Relaxed structures from a DFT study of gaseous MoO2ClI; name: chloroiododioxomolybdenum

They can include metastable forms and fragments. An ion may have rearranged or come apart. Learned potentials proposed many of the starting structures.

The cation of MoO2ClI (1 Cl, 1 I, 1 Mo and 2 O atoms, charge +1, doublet), relaxed in ωB97X-D3(BJ):
5
pbc="F F F"
Mo -0.148 -0.124 0.075
O -0.483 -1.149 -1.172
O -1.546 0.654 0.459
Cl 0.778 -1.131 1.802
I 1.399 1.75 -1.164

The anion of MoO2ClI (1 Cl, 1 I, 1 Mo and 2 O atoms, charge -1, doublet), relaxed in ωB97X-D3(BJ):
5
pbc="F F F"
Mo -0.271 -0.142 -0.09
O -0.265 -1.355 -1.277
O -1.781 0.503 0.341
Cl 0.916 -0.835 1.813
I 1.402 1.829 -0.786
